Relaxed surfaces of MgFeIr2 (Fm-3m)

Miller indices refer to the conventional cell with roughly a = 6.0 Å. A slab's termination, or an adsorbate's site, needn't be the most stable one. Unless it was free, the lattice is the bulk crystal's, which may come from another functional.

A (110) slab (4 Fe, 8 Ir and 4 Mg atoms, net moment 16.6 μB), relaxed in r2SCAN:
16
Lattice="4.2888 0 0 0 6.0652 0 0 0 20.7531" pbc="T T F"
Mg 0 0 6.769
Fe 0 3.033 7.198
Ir 2.144 1.58 7.308
Ir 2.144 4.485 7.308
Ir 0 1.492 9.238
Ir 0 4.573 9.238
Fe 2.144 0 9.31
Mg 2.144 3.033 9.41
Mg 0 0 11.343
Fe 0 3.033 11.443
Ir 2.144 1.541 11.515
Ir 2.144 4.525 11.515
Ir 0 1.452 13.445
Ir 0 4.613 13.445
Fe 2.144 0 13.555
Mg 2.144 3.033 13.985

A (110) slab with N added as an adsorbate (8 Fe, 16 Ir, 8 Mg and 1 N atoms, net moment 32.9 μB), relaxed in r2SCAN with the first 16 atoms held:
33
Lattice="4.2888 6.0652 0 -4.2888 6.0652 0 0 0 20.7531" pbc="T T F"
Mg 0 0 5.519
Mg 0 6.065 5.519
Fe 0 3.033 5.948
Fe 0 9.098 5.948
Ir -2.144 4.485 6.058
Ir 2.144 4.485 6.058
Ir -2.144 7.645 6.058
Ir 2.144 7.645 6.058
Ir 0 1.492 7.988
Ir 0 4.573 7.988
Ir 0 7.557 7.988
Ir 0 10.638 7.988
Fe -2.144 6.065 8.06
Fe 2.144 6.065 8.06
Mg -2.144 3.033 8.16
Mg 2.144 3.033 8.16
Mg -0.027 6.065 10.107
Mg 4.256 6.065 10.096
Fe -0.029 3.017 10.152
Fe -0.029 9.114 10.152
Ir -2.163 4.532 10.264
Ir 2.1 4.512 10.297
Ir -2.163 7.598 10.264
Ir 2.1 7.618 10.297
Ir 0.034 1.475 12.19
Ir 0.034 10.655 12.19
Ir 0.06 4.588 12.267
Fe 2.248 6.065 12.325
Ir 0.06 7.542 12.267
Fe -2.197 6.065 12.356
Mg -2.106 3.025 12.722
Mg -2.106 9.105 12.722
N -0.583 6.065 13.294

A (110) slab with O added as an adsorbate (8 Fe, 16 Ir, 8 Mg and 1 O atoms, net moment 33.5 μB), relaxed in r2SCAN with the first 16 atoms held:
33
Lattice="4.2888 6.0652 0 -4.2888 6.0652 0 0 0 20.7531" pbc="T T F"
Mg 0 0 5.519
Mg 0 6.065 5.519
Fe 0 3.033 5.948
Fe 0 9.098 5.948
Ir -2.144 4.485 6.058
Ir 2.144 4.485 6.058
Ir -2.144 7.645 6.058
Ir 2.144 7.645 6.058
Ir 0 1.492 7.988
Ir 0 4.573 7.988
Ir 0 7.557 7.988
Ir 0 10.638 7.988
Fe -2.144 6.065 8.06
Fe 2.144 6.065 8.06
Mg -2.144 3.033 8.16
Mg 2.144 3.033 8.16
Mg -0.012 6.06 10.107
Mg 4.263 6.069 10.072
Fe -0.017 9.095 10.146
Fe -0.008 3.035 10.203
Ir -2.164 4.538 10.258
Ir 2.117 4.516 10.277
Ir -2.171 7.587 10.28
Ir 2.127 7.63 10.285
Ir -0.092 10.666 12.139
Ir -0.036 1.4 12.186
Ir -0.001 4.6 12.225
Ir -0.027 7.599 12.157
Fe 2.083 6.062 12.301
Fe -2.18 6.081 12.391
Mg 2.083 3.025 12.733
Mg 2.111 9.061 12.865
O -1.542 4.751 13.525

A (110) slab (8 Fe, 16 Ir and 8 Mg atoms, net moment 33.5 μB), relaxed in r2SCAN with the first 16 atoms held:
32
Lattice="4.2888 6.0652 0 -4.2888 6.0652 0 0 0 20.7531" pbc="T T F"
Mg 0 0 5.519
Mg 0 6.065 5.519
Fe 0 3.033 5.948
Fe 0 9.098 5.948
Ir -2.144 4.485 6.058
Ir 2.144 4.485 6.058
Ir -2.144 7.645 6.058
Ir 2.144 7.645 6.058
Ir 0 1.492 7.988
Ir 0 4.573 7.988
Ir 0 7.557 7.988
Ir 0 10.638 7.988
Fe -2.144 6.065 8.06
Fe 2.144 6.065 8.06
Mg -2.144 3.033 8.16
Mg 2.144 3.033 8.16
Mg -4.284 6.063 10.092
Mg 0.004 6.067 10.092
Fe 0.004 3.034 10.193
Fe 0.004 9.097 10.191
Ir -2.14 4.524 10.269
Ir 2.149 4.525 10.269
Ir -2.142 7.606 10.269
Ir 2.15 7.607 10.269
Ir 0.006 1.446 12.193
Ir 0.006 4.618 12.193
Ir 0.005 7.523 12.195
Ir 0.003 10.676 12.196
Fe -2.138 6.065 12.306
Fe 2.149 6.066 12.306
Mg -2.132 3.033 12.734
Mg 2.142 3.032 12.736
